Relaxed structures from a DFT study of these cases:
- tetrakis(dimethylamido)hafnium adsorbed on a full inhibitor layer of methanethiol (bound by MeSH → CH3S* + ½ H2; 6.3 per nm²) on bare Ru(0001)
- the reaction Hf(NMe2)4 → C8H23HfN4* + H* (by C-H scission; Hf(NMe2)4 = tetrakis(dimethylamido)hafnium) at a full inhibitor layer of methanethiol (bound by MeSH → CH3S* + ½ H2; 6.3 per nm²) on bare Ru(0001)
- the reaction [CH3S]* + Hf(NMe2)4 → NMe2* + [CH3S]Hf(NMe2)3 (Hf(NMe2)4 = tetrakis(dimethylamido)hafnium) at a full inhibitor layer of methanethiol (bound by MeSH → CH3S* + ½ H2; 6.3 per nm²) on bare Ru(0001)
- the reaction Hf(NMe2)4 → Hf(NMe2)3* + NMe2* (Hf(NMe2)4 = tetrakis(dimethylamido)hafnium) at a full inhibitor layer of methanethiol (bound by MeSH → CH3S* + ½ H2; 6.3 per nm²) on bare Ru(0001)
- tetrakis(dimethylamido)hafnium adsorbed on a full inhibitor layer of methanethiol (bound by MeSH → CH3S* + ½ H2; 6.3 per nm²), less one molecule per cell, on bare Ru(0001)
- the reaction Hf(NMe2)4 → C8H23HfN4* + H* (by C-H scission; Hf(NMe2)4 = tetrakis(dimethylamido)hafnium) at a full inhibitor layer of methanethiol (bound by MeSH → CH3S* + ½ H2; 6.3 per nm²), less one molecule per cell, on bare Ru(0001)
- the reaction [CH3S]* + Hf(NMe2)4 → NMe2* + [CH3S]Hf(NMe2)3 (Hf(NMe2)4 = tetrakis(dimethylamido)hafnium) at a full inhibitor layer of methanethiol (bound by MeSH → CH3S* + ½ H2; 6.3 per nm²), less one molecule per cell, on bare Ru(0001)

They can include metastable forms and reference structures, such as a clean host or a free molecule. Learned potentials proposed many of the starting structures, and made any amorphous part.

A slab (C17H51HfN4Ru100S9), relaxed in r2SCAN+rVV10 with the first 50 atoms held:
182
Lattice="13.485 0 0 -6.7425 11.6784 0 0 0 30" pbc="T T F"
Ru 0 1.557 6
Ru 2.697 1.557 6
Ru 5.394 1.557 6
Ru 8.091 1.557 6
Ru 10.788 1.557 6
Ru -1.349 3.893 6
Ru 1.348 3.893 6
Ru 4.045 3.893 6
Ru 6.742 3.893 6
Ru 9.439 3.893 6
Ru -2.697 6.229 6
Ru 0 6.229 6
Ru 2.697 6.229 6
Ru 5.394 6.229 6
Ru 8.091 6.229 6
Ru -4.046 8.564 6
Ru -1.349 8.564 6
Ru 1.348 8.564 6
Ru 4.045 8.564 6
Ru 6.742 8.564 6
Ru -5.394 10.9 6
Ru -2.697 10.9 6
Ru 0 10.9 6
Ru 2.697 10.9 6
Ru 5.394 10.9 6
Ru 1.348 0.779 8.126
Ru 4.045 0.779 8.126
Ru 6.742 0.779 8.126
Ru 9.439 0.779 8.126
Ru 12.136 0.779 8.126
Ru 0 3.114 8.126
Ru 2.697 3.114 8.126
Ru 5.394 3.114 8.126
Ru 8.091 3.114 8.126
Ru 10.788 3.114 8.126
Ru -1.349 5.45 8.126
Ru 1.348 5.45 8.126
Ru 4.045 5.45 8.126
Ru 6.742 5.45 8.126
Ru 9.439 5.45 8.126
Ru -2.697 7.786 8.126
Ru 0 7.786 8.126
Ru 2.697 7.786 8.126
Ru 5.394 7.786 8.126
Ru 8.091 7.786 8.126
Ru -4.046 10.121 8.126
Ru -1.349 10.121 8.126
Ru 1.348 10.121 8.126
Ru 4.045 10.121 8.126
Ru 6.742 10.121 8.126
Ru 0.016 1.546 10.245
Ru 5.395 1.549 10.242
Ru 2.702 1.556 10.247
Ru 6.752 3.88 10.241
Ru 9.452 3.885 10.21
Ru 0.021 6.219 10.238
Ru 2.716 6.226 10.226
Ru 8.097 6.237 10.227
Ru -4.036 8.558 10.219
Ru 1.362 8.574 10.228
Ru 6.756 8.555 10.238
Ru -5.382 10.905 10.24
Ru -2.696 10.887 10.244
Ru 0.006 10.902 10.237
Ru 2.702 10.896 10.221
Ru 5.381 10.886 10.25
Ru 8.103 1.557 10.26
Ru 10.789 1.555 10.279
Ru -1.359 3.871 10.264
Ru 1.367 3.902 10.255
Ru 4.056 3.896 10.273
Ru -2.688 6.24 10.266
Ru 5.371 6.21 10.27
Ru -1.361 8.55 10.264
Ru 4.056 8.572 10.272
Ru 1.397 0.752 12.295
Ru 4.071 0.764 12.323
Ru 6.693 0.787 12.335
Ru 9.411 0.782 12.326
Ru 12.182 0.775 12.305
Ru 0.03 3.111 12.299
Ru 2.672 3.089 12.292
Ru 5.437 3.134 12.319
Ru 8.09 3.094 12.301
Ru -1.285 5.445 12.307
Ru 1.364 5.422 12.314
Ru 9.418 5.433 12.268
Ru 6.754 5.467 12.256
Ru 8.095 7.74 12.298
Ru 0.008 7.792 12.284
Ru 2.683 7.777 12.296
Ru 5.455 7.757 12.318
Ru -4.054 10.148 12.305
Ru -1.315 10.13 12.268
Ru 1.333 10.1 12.288
Ru 6.728 10.127 12.284
Ru 10.827 3.102 12.552
Ru 4.101 5.394 12.61
Ru -2.658 7.771 12.594
Ru 4.076 10.096 12.554
S 9.356 4.061 14.05
S -4.231 8.649 14.023
S 2.51 10.9 14.039
S -1.205 2.19 14.082
S 2.626 6.393 14.077
S -1.11 6.928 14.072
S 5.599 9.326 14.099
H 2.062 3.125 14.221
H 2.041 0.661 14.277
S 5.309 0.707 14.329
S 5.017 4.098 14.387
H -0.941 9.957 14.443
H 6.972 5.618 14.549
C -1.326 10.737 15.125
C 6.349 5.027 15.237
H 7.586 1.691 15.277
C 1.935 0.756 15.41
C 1.99 3.087 15.364
H 0.903 3.132 15.521
H -2.689 5.232 15.541
H -2.303 10.451 15.51
H 0.854 0.758 15.606
H 2.458 3.997 15.728
C 9.807 4.799 15.674
H 4.112 7.256 15.746
H 2.77 9.198 15.687
H 5.435 11.06 15.744
C 11.754 2.149 15.839
H 6.964 4.304 15.773
C 3.236 6.608 15.801
C -0.765 7.22 15.849
C 5.75 10.019 15.793
C 2.473 10.242 15.754
H -4.36 11.522 15.806
H 10.73 1.773 15.878
N 2.597 1.919 15.876
H 9.072 5.576 15.876
H 5.871 5.711 15.939
C -4.233 8.442 15.857
H -0.614 10.83 15.948
H 0.196 6.743 16.041
H -0.703 8.293 16.027
H 8.352 7.888 16.123
H 6.801 9.959 16.072
H 1.451 10.326 16.118
H -1.667 3.157 16.244
H 3.506 5.633 16.211
H -3.343 7.896 16.162
C 7.775 1.777 16.347
H -4.245 9.427 16.324
H 12.433 1.494 16.385
H 2.449 7.07 16.398
H 3.149 10.808 16.393
H 8.5 2.59 16.496
H 9.798 4.055 16.468
H -1.533 6.767 16.477
H 5.135 9.453 16.492
H 8.282 0.859 16.688
Hf 4.507 2.076 16.81
N 6.569 2.013 17.092
N 4.004 3.742 17.933
N 4.067 0.432 17.971
H 1.974 3.217 18.097
H 5.921 4.596 18.064
H -0.734 11.317 18.096
H 2.024 0.894 18.166
H -2.03 10.112 18.214
H 2.301 4.946 18.303
H 4.59 5.746 18.279
H -4.339 10.849 18.339
C 6.899 2.142 18.504
C 2.687 3.933 18.508
C 4.923 4.714 18.486
C -1.735 11.14 18.488
C 2.762 0.193 18.556
H 7.546 3.013 18.695
H 7.439 1.255 18.873
H 6.001 2.256 19.121
H 2.699 3.813 19.602
H 5.005 4.627 19.582
H -1.68 11.168 19.588
H 2.785 0.289 19.652

A slab (C17H51HfN4Ru100S9), relaxed in r2SCAN+rVV10 with the first 50 atoms held:
182
Lattice="13.485 0 0 -6.7425 11.6784 0 0 0 30" pbc="T T F"
Ru 0 1.557 6
Ru 2.697 1.557 6
Ru 5.394 1.557 6
Ru 8.091 1.557 6
Ru 10.788 1.557 6
Ru -1.349 3.893 6
Ru 1.348 3.893 6
Ru 4.045 3.893 6
Ru 6.742 3.893 6
Ru 9.439 3.893 6
Ru -2.697 6.229 6
Ru 0 6.229 6
Ru 2.697 6.229 6
Ru 5.394 6.229 6
Ru 8.091 6.229 6
Ru -4.046 8.564 6
Ru -1.349 8.564 6
Ru 1.348 8.564 6
Ru 4.045 8.564 6
Ru 6.742 8.564 6
Ru -5.394 10.9 6
Ru -2.697 10.9 6
Ru 0 10.9 6
Ru 2.697 10.9 6
Ru 5.394 10.9 6
Ru 1.348 0.779 8.126
Ru 4.045 0.779 8.126
Ru 6.742 0.779 8.126
Ru 9.439 0.779 8.126
Ru 12.136 0.779 8.126
Ru 0 3.114 8.126
Ru 2.697 3.114 8.126
Ru 5.394 3.114 8.126
Ru 8.091 3.114 8.126
Ru 10.788 3.114 8.126
Ru -1.349 5.45 8.126
Ru 1.348 5.45 8.126
Ru 4.045 5.45 8.126
Ru 6.742 5.45 8.126
Ru 9.439 5.45 8.126
Ru -2.697 7.786 8.126
Ru 0 7.786 8.126
Ru 2.697 7.786 8.126
Ru 5.394 7.786 8.126
Ru 8.091 7.786 8.126
Ru -4.046 10.121 8.126
Ru -1.349 10.121 8.126
Ru 1.348 10.121 8.126
Ru 4.045 10.121 8.126
Ru 6.742 10.121 8.126
Ru 0.016 1.546 10.245
Ru 2.702 1.554 10.246
Ru 5.395 1.55 10.241
Ru 6.752 3.88 10.241
Ru 9.453 3.885 10.211
Ru 0.02 6.219 10.239
Ru 2.715 6.225 10.225
Ru 8.098 6.236 10.228
Ru -4.037 8.559 10.217
Ru 1.361 8.572 10.228
Ru 6.756 8.554 10.24
Ru -5.383 10.904 10.24
Ru -2.696 10.886 10.244
Ru 0.006 10.903 10.235
Ru 2.702 10.896 10.219
Ru 8.104 1.557 10.258
Ru 10.789 1.554 10.279
Ru -1.359 3.872 10.266
Ru 1.367 3.902 10.253
Ru 4.056 3.896 10.272
Ru -2.689 6.24 10.268
Ru 5.372 6.212 10.271
Ru -1.36 8.55 10.264
Ru 4.057 8.572 10.273
Ru 5.381 10.884 10.251
Ru 1.399 0.751 12.295
Ru 4.074 0.765 12.321
Ru 6.696 0.788 12.331
Ru 9.412 0.779 12.325
Ru 12.181 0.772 12.304
Ru 0.029 3.11 12.299
Ru 2.674 3.088 12.29
Ru 5.435 3.135 12.317
Ru 8.09 3.093 12.301
Ru -1.289 5.445 12.31
Ru 1.363 5.42 12.313
Ru 9.418 5.435 12.272
Ru 6.753 5.469 12.256
Ru 8.095 7.739 12.299
Ru 0.009 7.792 12.287
Ru 2.683 7.775 12.296
Ru 5.452 7.756 12.319
Ru -4.053 10.147 12.303
Ru -1.314 10.13 12.268
Ru 1.336 10.103 12.284
Ru 6.728 10.126 12.287
Ru 10.827 3.1 12.555
Ru 4.102 5.394 12.612
Ru -2.657 7.773 12.594
Ru 4.078 10.092 12.551
S 9.352 4.05 14.046
S -4.229 8.646 14.02
S 2.51 10.891 14.04
S -1.196 2.193 14.076
S 2.619 6.387 14.072
S -1.121 6.94 14.078
S 5.601 9.348 14.12
H 2.085 3.092 14.213
H 2.059 0.633 14.265
S 5.32 0.725 14.324
S 5.009 4.094 14.387
H -0.882 9.993 14.437
H 6.982 5.59 14.555
C -1.315 10.754 15.112
C 6.338 5.02 15.241
H 7.6 1.654 15.294
C 1.949 0.723 15.399
C 2.004 3.053 15.355
H -2.303 10.448 15.444
H 0.916 3.098 15.501
H 0.868 0.724 15.59
H -2.751 5.246 15.576
H 2.468 3.964 15.723
C 9.791 4.715 15.703
H 2.716 9.154 15.659
C 2.411 10.195 15.739
H 5.229 11.14 15.672
H 6.931 4.294 15.799
C 3.196 6.59 15.808
H 4.061 7.255 15.779
C -4.244 8.415 15.841
C 5.66 10.147 15.777
H -4.349 11.484 15.791
H 10.81 1.812 15.937
N 2.608 1.886 15.871
C 11.835 2.177 15.853
H 5.86 5.724 15.924
C -0.876 7.282 15.866
H 8.99 5.397 15.982
H -0.636 8.338 15.986
H -0.647 10.849 15.97
H -3.974 7.384 16.055
H 6.707 10.225 16.066
H 1.373 10.265 16.059
H -1.557 3.188 16.244
H 3.477 5.616 16.212
H -0.037 6.66 16.179
H 8.224 8.61 16.181
H -3.545 9.101 16.321
H 12.527 1.518 16.377
C 7.782 1.736 16.365
H 9.877 3.924 16.443
H -1.767 7.026 16.436
H 2.388 7.029 16.394
H 3.053 10.749 16.421
H 8.521 2.535 16.521
H 5.105 9.549 16.499
H 8.266 0.809 16.711
Hf 4.513 2.06 16.809
N 6.574 1.998 17.1
N 3.997 3.723 17.931
N 4.078 0.41 17.965
H 2.029 0.85 18.143
H 1.973 3.178 18.096
H 5.907 4.592 18.064
H -0.715 11.317 18.112
H -1.999 10.096 18.215
H 2.282 4.912 18.293
H 4.567 5.732 18.275
H -4.32 10.807 18.297
C 2.769 0.15 18.532
C 6.901 2.136 18.512
C 2.678 3.904 18.503
C 4.907 4.703 18.484
C -1.719 11.128 18.492
H 7.551 3.007 18.697
H 7.436 1.251 18.891
H 6.002 2.26 19.125
H 2.779 0.234 19.63
H 2.69 3.79 19.598
H 4.988 4.617 19.58
H -1.676 11.156 19.593

A slab (C17H51HfN4Ru100S9), relaxed in r2SCAN+rVV10 with the first 50 atoms held:
182
Lattice="13.485 0 0 -6.7425 11.6784 0 0 0 30" pbc="T T F"
Ru 0 1.557 6
Ru 2.697 1.557 6
Ru 5.394 1.557 6
Ru 8.091 1.557 6
Ru 10.788 1.557 6
Ru -1.349 3.893 6
Ru 1.348 3.893 6
Ru 4.045 3.893 6
Ru 6.742 3.893 6
Ru 9.439 3.893 6
Ru -2.697 6.229 6
Ru 0 6.229 6
Ru 2.697 6.229 6
Ru 5.394 6.229 6
Ru 8.091 6.229 6
Ru -4.046 8.564 6
Ru -1.349 8.564 6
Ru 1.348 8.564 6
Ru 4.045 8.564 6
Ru 6.742 8.564 6
Ru -5.394 10.9 6
Ru -2.697 10.9 6
Ru 0 10.9 6
Ru 2.697 10.9 6
Ru 5.394 10.9 6
Ru 1.348 0.779 8.126
Ru 4.045 0.779 8.126
Ru 6.742 0.779 8.126
Ru 9.439 0.779 8.126
Ru 12.136 0.779 8.126
Ru 0 3.114 8.126
Ru 2.697 3.114 8.126
Ru 5.394 3.114 8.126
Ru 8.091 3.114 8.126
Ru 10.788 3.114 8.126
Ru -1.349 5.45 8.126
Ru 1.348 5.45 8.126
Ru 4.045 5.45 8.126
Ru 6.742 5.45 8.126
Ru 9.439 5.45 8.126
Ru -2.697 7.786 8.126
Ru 0 7.786 8.126
Ru 2.697 7.786 8.126
Ru 5.394 7.786 8.126
Ru 8.091 7.786 8.126
Ru -4.046 10.121 8.126
Ru -1.349 10.121 8.126
Ru 1.348 10.121 8.126
Ru 4.045 10.121 8.126
Ru 6.742 10.121 8.126
Ru 0.019 1.547 10.243
Ru 5.399 1.56 10.239
Ru 4.051 3.882 10.238
Ru 9.44 3.895 10.213
Ru -2.687 6.211 10.23
Ru 2.702 6.228 10.227
Ru 5.398 6.219 10.239
Ru 8.078 6.241 10.242
Ru -4.042 8.563 10.224
Ru -1.337 8.557 10.231
Ru 1.333 8.577 10.246
Ru 4.05 8.559 10.232
Ru 6.748 8.56 10.249
Ru -2.702 10.898 10.239
Ru 0.005 10.899 10.239
Ru 2.697 10.903 10.23
Ru 5.406 10.897 10.236
Ru 2.682 1.547 10.27
Ru 8.096 1.57 10.256
Ru 10.787 1.57 10.261
Ru -1.359 3.881 10.26
Ru 1.353 3.9 10.26
Ru 6.743 3.887 10.257
Ru 0.006 6.226 10.261
Ru -5.41 10.922 10.255
Ru 4.047 0.787 12.291
Ru 6.72 0.773 12.311
Ru 9.421 0.77 12.323
Ru 12.15 0.811 12.321
Ru 0.053 3.131 12.319
Ru 2.693 3.095 12.292
Ru 8.078 3.099 12.313
Ru 5.404 3.154 12.324
Ru 1.355 5.448 12.312
Ru -1.316 5.504 12.331
Ru 4.037 5.461 12.284
Ru 9.429 5.461 12.263
Ru -2.702 7.795 12.272
Ru 2.694 7.795 12.281
Ru 5.418 7.812 12.321
Ru 8.1 7.768 12.308
Ru -4.046 10.115 12.275
Ru 1.342 10.108 12.318
Ru 4.023 10.126 12.283
Ru -1.319 10.152 12.305
Ru 6.716 5.421 12.351
Ru -0.027 7.765 12.351
Ru 6.706 10.049 12.363
Ru 1.433 0.77 12.45
Ru 10.816 3.11 12.526
H 6.731 11.621 13.241
S 9.361 4.07 14.013
S 2.784 6.318 14.023
S -3.941 8.635 14.024
S 2.704 10.87 14.031
S -1.225 2.269 14.059
S -1.172 11.577 14.153
H 2.16 3.275 14.269
S 5.714 4.366 14.316
S -0.988 6.729 14.314
S 5.764 9.001 14.321
H 2.906 0.174 14.657
C 1.87 0.538 14.652
H 3.606 2.478 15.011
H -5.53 11.403 14.971
H 7.316 2.661 15.121
C 2.564 2.762 15.2
H 0.537 4.984 15.178
H 7.274 7.262 15.201
H 0.38 10.236 15.404
N 1.729 1.653 15.542
C 6.569 3.314 15.569
C 0.005 5.842 15.586
C 6.802 8.162 15.592
C 9.751 4.515 15.748
H -2.734 4.947 15.749
C 3.406 6.479 15.736
H 4.416 6.874 15.658
C -3.317 8.833 15.736
H -2.23 8.767 15.683
C -0.308 11.031 15.679
H 10.738 1.582 15.783
C 11.799 1.834 15.767
C 3.082 10.53 15.789
H 7.549 8.869 15.944
H 4.161 10.616 15.91
H 12.388 0.949 16.024
H 5.779 2.713 16.024
H 2.543 3.548 15.966
H 9.018 5.265 16.044
H 0.703 6.545 16.036
H 2.775 9.505 15.996
H 6.965 0.207 16.101
H -3.647 9.807 16.102
H 3.423 5.496 16.202
H 7.014 3.962 16.326
H -0.704 5.512 16.349
H 2.759 7.16 16.287
H -1.467 2.677 16.426
H 9.682 3.638 16.391
H 6.129 7.917 16.418
H -3.713 8.028 16.355
H -1.056 10.667 16.382
H 2.542 11.231 16.425
H 4.067 0.749 16.685
Hf 1.171 1.603 17.52
C 4.186 0.841 17.768
H 5.071 1.469 17.96
H 1.08 5.392 18.098
H 7.274 9.517 18.126
H 5.08 10.548 18.061
N -6.576 11.604 18.148
H 11.66 0.623 18.195
H 2.415 4.233 18.233
H -2.323 11.518 18.17
N 0.504 3.361 18.341
H -4.766 10.529 18.292
N 2.997 1.39 18.37
H -1.292 4.491 18.411
C 5.519 11.448 18.517
C 1.409 4.467 18.592
C -5.817 10.439 18.576
H -1.469 2.766 18.775
C -0.805 3.627 18.893
H 5.396 11.348 19.607
H 1.488 4.681 19.669
H -5.857 10.31 19.669
C 3.141 1.555 19.802
H 3.956 2.252 20.048
H -0.753 3.85 19.97
H 2.221 1.953 20.24
H 3.365 0.6 20.302

A slab (C17H51HfN4Ru100S9), relaxed in r2SCAN+rVV10 with the first 50 atoms held:
182
Lattice="13.485 0 0 -6.7425 11.6784 0 0 0 30" pbc="T T F"
Ru 0 1.557 6
Ru 2.697 1.557 6
Ru 5.394 1.557 6
Ru 8.091 1.557 6
Ru 10.788 1.557 6
Ru -1.349 3.893 6
Ru 1.348 3.893 6
Ru 4.045 3.893 6
Ru 6.742 3.893 6
Ru 9.439 3.893 6
Ru -2.697 6.229 6
Ru 0 6.229 6
Ru 2.697 6.229 6
Ru 5.394 6.229 6
Ru 8.091 6.229 6
Ru -4.046 8.564 6
Ru -1.349 8.564 6
Ru 1.348 8.564 6
Ru 4.045 8.564 6
Ru 6.742 8.564 6
Ru -5.394 10.9 6
Ru -2.697 10.9 6
Ru 0 10.9 6
Ru 2.697 10.9 6
Ru 5.394 10.9 6
Ru 1.348 0.779 8.126
Ru 4.045 0.779 8.126
Ru 6.742 0.779 8.126
Ru 9.439 0.779 8.126
Ru 12.136 0.779 8.126
Ru 0 3.114 8.126
Ru 2.697 3.114 8.126
Ru 5.394 3.114 8.126
Ru 8.091 3.114 8.126
Ru 10.788 3.114 8.126
Ru -1.349 5.45 8.126
Ru 1.348 5.45 8.126
Ru 4.045 5.45 8.126
Ru 6.742 5.45 8.126
Ru 9.439 5.45 8.126
Ru -2.697 7.786 8.126
Ru 0 7.786 8.126
Ru 2.697 7.786 8.126
Ru 5.394 7.786 8.126
Ru 8.091 7.786 8.126
Ru -4.046 10.121 8.126
Ru -1.349 10.121 8.126
Ru 1.348 10.121 8.126
Ru 4.045 10.121 8.126
Ru 6.742 10.121 8.126
Ru 5.398 1.559 10.238
Ru 4.051 3.884 10.236
Ru 9.44 3.896 10.208
Ru -2.686 6.213 10.226
Ru 2.702 6.228 10.226
Ru 5.398 6.219 10.237
Ru 8.078 6.241 10.237
Ru -4.042 8.565 10.223
Ru -1.338 8.558 10.232
Ru 1.331 8.576 10.244
Ru 4.049 8.56 10.23
Ru 6.745 8.561 10.248
Ru -2.702 10.899 10.24
Ru 0.004 10.9 10.24
Ru 2.696 10.903 10.229
Ru 5.407 10.897 10.244
Ru 0.019 1.547 10.251
Ru 2.682 1.545 10.269
Ru 8.097 1.57 10.254
Ru 10.788 1.571 10.266
Ru -1.359 3.879 10.266
Ru 1.35 3.898 10.264
Ru 6.744 3.887 10.254
Ru 0.007 6.227 10.261
Ru -5.412 10.921 10.258
Ru 4.048 0.786 12.29
Ru 6.72 0.774 12.309
Ru 9.421 0.769 12.322
Ru 12.144 0.804 12.333
Ru 0.046 3.136 12.325
Ru 2.694 3.098 12.288
Ru 8.084 3.101 12.312
Ru 5.408 3.153 12.318
Ru 1.356 5.45 12.311
Ru 6.722 5.418 12.344
Ru -1.318 5.504 12.33
Ru 4.039 5.464 12.285
Ru 9.429 5.459 12.254
Ru -2.705 7.796 12.273
Ru 2.692 7.792 12.278
Ru 5.41 7.811 12.313
Ru 8.102 7.767 12.301
Ru -4.047 10.118 12.276
Ru 1.339 10.107 12.316
Ru 4.023 10.122 12.284
Ru -1.319 10.153 12.305
Ru -0.028 7.766 12.351
Ru 6.71 10.039 12.372
Ru 1.435 0.776 12.45
Ru 10.83 3.112 12.523
H 6.739 11.614 13.24
S 9.364 4.08 14.011
S 2.796 6.332 14.034
S -3.95 8.639 14.024
S 2.701 10.873 14.023
S -1.236 2.257 14.088
H 2.245 3.341 14.219
S -1.176 11.583 14.152
S 5.733 4.359 14.306
S -1.002 6.734 14.31
S 5.786 8.937 14.335
H 2.876 0.155 14.672
C 1.871 0.597 14.661
H 3.693 2.464 14.889
H 7.242 7.078 15.018
H -5.588 11.518 14.999
H 7.353 2.685 15.143
C 2.68 2.806 15.128
H 0.626 5.084 15.179
H 0.364 10.242 15.418
N 1.81 1.748 15.519
C 6.781 7.929 15.516
C 6.576 3.315 15.573
C -0.017 5.858 15.592
H 10.553 1.832 15.727
C 9.644 4.693 15.718
H -2.871 5.19 15.722
C 3.434 6.561 15.736
C -3.335 8.822 15.74
H -2.25 8.893 15.681
C -0.306 11.056 15.683
C 11.619 2.05 15.791
H 3.854 7.566 15.781
C 3.054 10.607 15.797
H 2.746 3.603 15.881
H 8.853 5.42 15.904
H 4.214 5.812 15.888
H 4.135 10.642 15.91
H 5.789 2.692 16
H 7.535 8.56 15.979
H 6.987 0.232 16.078
H 0.57 6.605 16.125
H 2.685 9.62 16.07
H 12.142 1.209 16.249
H -3.775 9.725 16.167
H 6.982 3.968 16.347
H -0.735 5.412 16.285
H 6.08 7.584 16.28
H -3.62 7.94 16.314
H -1.676 2.965 16.352
H 9.595 3.88 16.441
H 2.622 6.437 16.449
H -1.052 10.726 16.404
H 2.562 11.377 16.389
H 6.411 10.675 16.501
H 4.069 0.699 16.74
Hf 1.283 1.665 17.494
C 6.327 10.64 17.591
C 4.234 0.85 17.811
H 5.267 10.469 17.836
H 5.143 1.463 17.924
H 6.88 9.754 17.939
H 2.455 4.409 18.081
H 1.042 5.482 18.111
N 0.079 0.174 18.195
N 0.618 3.415 18.318
H -2.286 11.546 18.262
N 3.086 1.475 18.426
H -1.222 4.448 18.52
C 1.472 4.563 18.535
H -1.293 2.704 18.826
C -0.672 3.594 18.949
C -0.058 0.133 19.639
H 1.632 4.748 19.609
C 3.303 1.717 19.835
H 12.371 0.06 19.941
H 4.174 2.369 20
H -0.575 3.792 20.029
H 0.346 1.041 20.099
H -6.271 10.953 20.079
H 2.436 2.209 20.283
H 3.489 0.785 20.392

A slab (C17H51HfN4Ru100S9), relaxed in r2SCAN+rVV10 with the first 50 atoms held:
182
Lattice="13.485 0 0 -6.7425 11.6784 0 0 0 30" pbc="T T F"
Ru 0 1.557 6
Ru 2.697 1.557 6
Ru 5.394 1.557 6
Ru 8.091 1.557 6
Ru 10.788 1.557 6
Ru -1.349 3.893 6
Ru 1.348 3.893 6
Ru 4.045 3.893 6
Ru 6.742 3.893 6
Ru 9.439 3.893 6
Ru -2.697 6.229 6
Ru 0 6.229 6
Ru 2.697 6.229 6
Ru 5.394 6.229 6
Ru 8.091 6.229 6
Ru -4.046 8.564 6
Ru -1.349 8.564 6
Ru 1.348 8.564 6
Ru 4.045 8.564 6
Ru 6.742 8.564 6
Ru -5.394 10.9 6
Ru -2.697 10.9 6
Ru 0 10.9 6
Ru 2.697 10.9 6
Ru 5.394 10.9 6
Ru 1.348 0.779 8.126
Ru 4.045 0.779 8.126
Ru 6.742 0.779 8.126
Ru 9.439 0.779 8.126
Ru 12.136 0.779 8.126
Ru 0 3.114 8.126
Ru 2.697 3.114 8.126
Ru 5.394 3.114 8.126
Ru 8.091 3.114 8.126
Ru 10.788 3.114 8.126
Ru -1.349 5.45 8.126
Ru 1.348 5.45 8.126
Ru 4.045 5.45 8.126
Ru 6.742 5.45 8.126
Ru 9.439 5.45 8.126
Ru -2.697 7.786 8.126
Ru 0 7.786 8.126
Ru 2.697 7.786 8.126
Ru 5.394 7.786 8.126
Ru 8.091 7.786 8.126
Ru -4.046 10.121 8.126
Ru -1.349 10.121 8.126
Ru 1.348 10.121 8.126
Ru 4.045 10.121 8.126
Ru 6.742 10.121 8.126
Ru 2.693 1.551 10.235
Ru 5.391 1.559 10.236
Ru -1.346 3.882 10.24
Ru 1.349 3.908 10.238
Ru 4.043 3.881 10.245
Ru 9.447 3.893 10.234
Ru 2.685 6.221 10.22
Ru 5.408 6.229 10.242
Ru 8.093 6.236 10.247
Ru -4.04 8.561 10.22
Ru 1.342 8.575 10.211
Ru 4.056 8.565 10.229
Ru -5.411 10.902 10.248
Ru -2.703 10.896 10.242
Ru 0.004 10.909 10.244
Ru 2.699 10.912 10.237
Ru -0.017 1.545 10.265
Ru 10.803 1.533 10.27
Ru 8.094 1.567 10.259
Ru 6.747 3.89 10.262
Ru -2.699 6.245 10.26
Ru 0.036 6.218 10.256
Ru -1.36 8.557 10.263
Ru 6.746 8.56 10.262
Ru 5.399 10.903 10.267
Ru 2.689 7.835 12.25
Ru 1.362 0.745 12.285
Ru 9.424 0.738 12.336
Ru 4.076 0.771 12.303
Ru 6.719 0.814 12.317
Ru -0.024 3.096 12.295
Ru 2.74 3.058 12.303
Ru 5.407 3.149 12.335
Ru 8.104 3.106 12.317
Ru 10.808 3.104 12.298
Ru -1.333 5.435 12.295
Ru 6.721 5.41 12.344
Ru 9.433 5.419 12.298
Ru 4.061 5.478 12.273
Ru 0.007 7.798 12.283
Ru 5.415 7.82 12.321
Ru 8.096 7.753 12.303
Ru 1.341 10.112 12.272
Ru 3.992 10.129 12.302
Ru 6.723 10.06 12.341
Ru -4.064 10.159 12.287
Ru -1.354 10.152 12.308
Ru 12.192 0.755 12.432
Ru -2.635 7.777 12.541
Ru 1.378 5.449 12.569
S 1.346 3.661 14.007
S 2.908 6.479 13.997
S -4.1 8.724 14.013
S 5.401 0.056 14.127
S 9.607 3.983 14.067
S -1.101 6.947 14.063
H 0.845 9.856 14.228
H 1.135 1.067 14.267
S 5.727 4.396 14.313
S 3.076 11.093 14.255
S 5.817 8.972 14.432
N 12.53 0.621 14.709
H -1.015 2.766 14.803
H 7.244 7.022 14.814
H -5.97 11.089 14.838
C 0.471 0.453 14.943
C 1.642 10.176 14.941
H 10.989 1.944 15.22
H 7.226 2.656 15.183
C 12.072 1.881 15.31
H 4.373 1.808 15.424
H 2.028 9.269 15.403
H -2.244 4.951 15.521
C 6.71 7.721 15.454
H 3.493 0.266 15.592
C 4.477 0.735 15.579
C 6.747 3.543 15.588
C 10.223 4.599 15.69
C -3.557 8.969 15.746
H -2.576 9.441 15.713
H 1.148 10.83 15.66
H 9.004 1.468 15.755
C 1.353 3.813 15.834
C 3.26 6.547 15.778
C -0.666 7.435 15.779
H -0.619 8.522 15.829
H 0.762 0.803 15.943
H 7.495 4.237 15.971
H 9.579 5.422 16.002
H 3.994 5.764 15.985
H 0.324 7.019 15.962
H 5.945 7.184 16.012
H 3.673 7.54 15.982
H 2.349 4.119 16.144
H 0.599 4.542 16.133
H 7.403 8.195 16.148
H 1.113 2.835 16.247
H -4.272 9.631 16.229
H 2.348 6.388 16.348
H -3.518 8.007 16.257
H 12.354 1.945 16.372
H 6.061 3.271 16.394
H 10.207 3.794 16.422
Hf 4.67 11.005 16.433
H 5.031 0.513 16.492
H -1.389 7.036 16.49
C 8.933 1.33 16.834
H 7.925 0.933 17.055
H 7.346 9.922 17.097
N 9.965 0.457 17.336
H 8.975 2.32 17.313
N 4.053 9.282 17.468
H 2.011 9.81 17.575
H -5.2 11.318 17.625
N 6.181 11.54 17.744
H 2.33 8.079 17.786
C -6.113 10.732 17.83
H 5.978 8.516 17.888
C 2.714 9.091 17.993
H 4.672 7.351 18.109
C 4.944 8.416 18.21
H 0.427 1.62 18.376
C -0.451 0.998 18.627
H 12.149 1.63 18.566
C 9.854 0.367 18.784
H 7.497 10.274 18.824
H 2.697 9.204 19.088
H 2.127 11.662 19.089
H 9.969 1.358 19.248
H 3.873 11.385 19.199
H 4.911 8.648 19.289
H -0.325 0.688 19.677
